Relaxed structures: CsKO

One point defect at a time was put into CsKO: K vacancy; K-on-Cs antisite; K interstitial. The perfect cell has 36 atoms. Its lattice was held, and the atoms relaxed.

CsKO (C2/m), relaxed in r2SCAN (doubtful: it relaxed to a cell whose proportions differ from the given one's by over 8%):
{"group": "C2/m", "cell": {"a": 12.469, "b": 4.205, "c": 7.15, "beta": 105.88}, "sites": [["Cs", "4i", 0.1249, 0, 0.3575], ["K", "4i", 0.158, 0.5, 0.8715], ["O", "4i", 0.2454, 0, 0.7504]]}

A neutral K vacancy in CsKO (C2/m), 36-atom cell, spin-polarized, relaxed in PBEsol:
35
Lattice="-4.7626 6.156 -6.8972 4.7626 6.156 6.8972 8.586 -6.156 -6.5512" pbc="T T T"
Cs 4.916 0 -11.025
O 5.727 0 -8.338
O 5.793 4.135 -8.267
K 4.378 2.08 -7.563
K -2.204 4.245 -7.59
K -0.578 2.066 -5.871
K 6.207 0 -5.781
K 6.274 -4.098 -5.708
K 6.274 4.098 -5.708
O 4.833 -2.07 -5.007
O 4.833 2.07 -5.007
O -2.228 3.872 -5.049
O 4.89 6.156 -4.875
Cs 2.93 0 -4.507
Cs 3.047 4.105 -4.193
Cs 3.047 8.206 -4.193
Cs 9.531 -1.925 -3.971
Cs 9.531 1.925 -3.971
Cs -1.089 4.11 -2.605
Cs -1.089 8.202 -2.605
Cs 5.553 -1.961 -2.36
Cs 5.553 1.961 -2.36
Cs 5.663 6.156 -2.241
O 3.636 0 -2.01
O 3.855 4.086 -1.556
O 3.855 8.226 -1.556
O 10.556 2.02 -1.37
K 2.439 6.156 -0.801
K 2.558 1.911 -0.693
K 9.141 4.076 -0.666
K 9.164 0 -0.54
K 4.184 4.09 1.027
O 2.535 2.284 1.849
O 2.858 6.156 1.772
Cs 3.752 6.156 4.401

A neutral K-on-Cs antisite in CsKO (C2/m), 36-atom cell, relaxed in PBEsol:
36
Lattice="-4.7626 6.156 -6.8972 4.7626 6.156 6.8972 8.586 -6.156 -6.5512" pbc="T T T"
K 5.248 0 -10.844
O 5.726 0 -8.308
O 5.715 4.102 -8.33
K 4.324 2.042 -7.533
K -0.531 2.058 -5.921
K -0.516 6.156 -5.946
K 6.171 -4.096 -5.748
K 6.169 0 -5.735
K 6.171 4.096 -5.748
O -1.925 4.113 -5.132
O 4.773 -2.054 -4.944
O 4.773 2.054 -4.944
O 4.801 6.156 -4.944
Cs 2.971 0 -4.245
Cs 2.981 4.109 -4.24
Cs 2.981 8.203 -4.24
Cs 9.633 -2.065 -4.065
Cs 9.633 2.065 -4.065
Cs -1.079 4.093 -2.491
Cs -1.079 8.219 -2.491
Cs 5.594 -2.052 -2.317
Cs 5.594 2.052 -2.317
Cs 5.6 6.156 -2.305
O 3.793 0 -1.619
O 3.793 4.105 -1.607
O 3.793 8.207 -1.607
O 10.478 2.054 -1.433
K 2.394 2.049 -0.813
K 2.398 6.156 -0.813
K 2.394 10.263 -0.813
K 9.095 0 -0.632
K 9.087 4.114 -0.636
K 4.231 4.098 0.977
O 2.837 2.043 1.765
O 2.843 6.156 1.77
Cs 3.682 6.156 4.391

A neutral K-on-Cs antisite in CsKO (C2/m), 36-atom cell, relaxed in r2SCAN (doubtful: it relaxed to a cell whose proportions differ from the given one's by over 8%):
36
Lattice="-4.2742 6.3072 -6.8795 4.2742 6.3072 6.8795 8.1943 -6.3072 -6.872" pbc="T T T"
K 5.177 0 -11.155
O 5.536 0 -8.576
O 5.496 4.202 -8.596
K 4.178 2.088 -7.766
K 5.961 -4.202 -5.996
K 5.972 0 -5.98
K -0.289 2.113 -5.994
K 5.961 4.202 -5.996
K -0.261 6.307 -6.024
O 4.634 -2.103 -5.16
O 4.634 2.103 -5.16
O -1.618 4.229 -5.162
O 4.636 6.307 -5.162
Cs 9.031 -2.121 -4.419
Cs 2.803 0 -4.428
Cs 9.031 2.121 -4.419
Cs 2.808 4.203 -4.418
Cs 2.808 8.412 -4.418
Cs 5.366 -2.102 -2.459
Cs 5.366 2.102 -2.459
Cs 5.378 6.307 -2.465
Cs -0.861 4.181 -2.448
Cs -0.861 8.434 -2.448
O 3.535 0 -1.73
O 9.77 2.105 -1.717
O 3.54 4.201 -1.715
O 3.54 8.414 -1.715
K 8.448 0 -0.886
K 2.202 2.093 -0.883
K 8.452 4.22 -0.886
K 2.214 6.307 -0.891
K 2.202 10.521 -0.883
K 3.985 4.194 0.886
O 2.656 2.078 1.717
O 2.668 6.307 1.711
Cs 3.4 6.307 4.406

A neutral K interstitial in CsKO (C2/m), 36-atom cell, spin-polarized, relaxed in PBEsol:
37
Lattice="-4.7626 6.156 -6.8972 4.7626 6.156 6.8972 8.586 -6.156 -6.5512" pbc="T T T"
Cs 4.472 -0.326 -10.679
K 1.775 2.039 -10.099
O 5.879 -0.011 -8.173
O 5.879 4.089 -8.173
K 4.452 2.039 -7.387
K 5.077 -2.266 -7.204
K -1.404 6.374 -6.105
K 7.497 -4.117 -5.964
K 6.517 0.109 -5.615
K 6.517 3.97 -5.615
O -2.19 4.06 -5.314
O 4.863 2.039 -4.878
O 5.726 -2.178 -4.606
O 5.726 6.257 -4.606
Cs 3.2 -0.205 -4.503
Cs 3.2 4.284 -4.503
Cs 3.587 8.195 -4.257
Cs 9.235 -1.751 -3.781
Cs 9.731 2.039 -3.748
Cs -1.409 8.195 -2.856
Cs -0.804 4.351 -2.833
Cs 5.129 2.039 -2.201
Cs 5.452 -1.533 -1.752
O 3.154 -0.031 -1.807
O 3.154 4.109 -1.807
Cs 5.452 5.612 -1.752
O 4.295 8.195 -1.583
O 11.429 2.039 -1.462
K 1.643 2.039 -1.287
K 2.214 6.352 -0.954
K 2.214 10.038 -0.954
K 9.839 0.188 -0.307
K 3.359 3.86 0.792
K 4.143 8.195 1.021
O 1.513 2.039 1.47
O 2.572 6.174 1.583
Cs 3.959 5.884 4.064

A neutral K interstitial in CsKO (C2/m), 36-atom cell, spin-polarized, relaxed in r2SCAN:
37
Lattice="-4.2742 6.3072 -6.8795 4.2742 6.3072 6.8795 8.1943 -6.3072 -6.872" pbc="T T T"
Cs 4.442 -0.399 -10.989
K 2.043 2.089 -10.171
O 6.665 -4.218 -8.594
O 5.614 0.016 -8.387
O 5.614 4.163 -8.387
K 4.221 2.089 -7.615
K 4.99 -2.33 -7.466
K -1.15 6.501 -6.257
K 7.137 -4.218 -6.091
K 6.241 0.149 -5.853
K -0.207 2.089 -5.91
K 6.241 4.029 -5.853
O -1.774 4.132 -5.392
O 4.602 2.089 -5.102
O 5.536 -2.23 -4.798
Cs 2.963 -0.27 -4.773
Cs 2.963 4.449 -4.773
O 5.536 6.409 -4.798
Cs 3.381 8.397 -4.422
Cs 8.717 -1.729 -4.109
Cs 9.284 2.089 -4.057
Cs -0.509 4.542 -2.803
Cs -1.212 8.397 -2.834
Cs 4.613 2.089 -2.39
Cs 5.197 -1.519 -1.954
O 2.706 -0.122 -2.013
O 2.706 4.301 -2.013
Cs 5.197 5.698 -1.954
O 4.2 8.397 -1.66
K 1.313 2.089 -1.293
K 2.068 6.613 -1.01
K 2.068 10.18 -1.01
K 9.264 0.202 -0.587
K 3.124 3.985 0.623
O 1.481 2.089 1.549
O 2.5 6.354 1.487
Cs 3.765 5.944 4.077
